Relaxed crystal structures

Cd4CrTe5 (I-4), relaxed in PBE:
{"group": "I-4", "cell": {"a": 10.429, "c": 6.438}, "sites": [["Cr", "2a", 0, 0, 0], ["Cd", "8g", 0.4019, 0.2041, 0.0011], ["Te", "8g", 0.1928, 0.097, 0.2337], ["Te", "2c", 0, 0.5, 0.25]]}

CdCrCl4 (I41md), relaxed in PBE:
{"group": "I4_1md", "cell": {"a": 9.094, "c": 7.44}, "sites": [["Cr", "4a", 0, 0, 0], ["Cd", "4a", 0, 0, 0.5025], ["Cl", "8b", 0, 0.3177, 0.0211], ["Cl", "8b", 0, 0.316, 0.4847]]}
